Relaxed point defects in Hf3Ge2 (P4/mbm)

Each is one defect in a periodic cell, named by the atoms that it adds and removes. Nearby atoms may have rearranged, and its site needn't be the most stable one. Unless it was free, the lattice is the bulk crystal's, which may come from another functional.

One interstitial B atom (BGe32Hf48), relaxed in PBEsol with the lattice free:
81
Lattice="7.0734 7.0733 7.3542 7.0734 -7.0734 7.3541 28.2934 0 14.7083" pbc="T T T"
Hf 2.326 1.205 1.846
Ge 4.455 0.902 3.668
Hf 5.859 2.361 5.473
Hf 7.086 -0.015 6.977
Ge 9.698 -0.947 7.288
Ge 8.019 2.597 7.288
Ge 8.005 -4.452 7.368
Hf 10.621 -3.547 7.37
Hf 14.16 -0.015 7.395
Ge 11.523 0.904 7.368
Hf 10.618 3.52 7.37
Hf 12.939 -4.747 9.2
Hf 11.764 -1.211 9.2
Hf 9.275 1.125 9.2
Hf 12.94 2.298 9.2
Hf 11.818 5.837 9.2
Ge 15.077 -4.457 11.023
Hf 10.621 -3.547 11.029
Ge 13.234 -2.604 11.013
Ge 16.796 -0.934 11.032
Hf 14.16 -0.015 11.004
Ge 11.523 0.904 11.032
Ge 15.085 2.574 11.013
Hf 10.618 3.52 11.029
Hf 17.698 3.517 11.029
Ge 13.243 4.427 11.023
Ge 18.621 0.917 11.112
Hf 21.233 -0.015 11.422
Hf 16.536 -5.861 12.827
Hf 15.386 4.682 12.827
Hf 22.46 -2.391 12.926
Hf 15.365 -2.323 12.862
Hf 18.857 -1.242 12.926
Hf 16.467 1.191 12.892
Hf 23.609 1.212 12.926
Hf 12.954 2.293 12.862
Hf 20.006 2.361 12.926
Ge 22.159 -4.499 14.741
Ge 20.316 -2.646 14.731
Ge 16.749 -0.941 14.741
Ge 23.864 -0.932 14.731
Hf 21.233 -0.015 14.733
Hf 28.306 -0.015 14.749
Ge 18.602 0.902 14.731
Ge 25.717 0.911 14.741
Ge 22.15 2.616 14.731
Hf 24.774 3.523 14.725
Ge 20.307 4.469 14.741
Hf 23.628 -5.892 16.554
Hf 22.454 -2.357 16.554
Hf 25.994 -1.235 16.554
Hf 23.575 1.206 16.554
Hf 27.11 2.38 16.554
Hf 22.453 4.746 16.554
Ge 27.387 -2.651 18.386
Ge 23.864 -0.932 18.377
Ge 30.896 -0.941 18.367
Hf 21.233 -0.015 18.375
Hf 28.306 -0.015 18.358
Ge 25.717 0.911 18.367
Ge 29.225 2.622 18.386
Hf 24.774 3.523 18.383
Ge 29.239 -4.476 18.466
Ge 27.374 4.447 18.466
Hf 29.512 -2.323 20.246
Hf 25.999 -1.221 20.216
Hf 33.003 -1.242 20.181
Hf 30.614 1.191 20.216
Hf 27.1 2.293 20.246
Hf 33.072 5.853 20.246
Ge 34.447 -2.627 21.996
Ge 32.768 0.917 21.996
Ge 30.943 -0.934 22.076
Hf 31.845 3.517 22.079
Ge 34.46 4.422 22.076
Hf 36.519 -2.204 23.908
Hf 33.191 -1.155 23.908
B 35.38 -0.015 23.908
Hf 34.24 2.174 23.908
Hf 36.576 4.663 23.908
Ge 37.991 -0.947 25.82
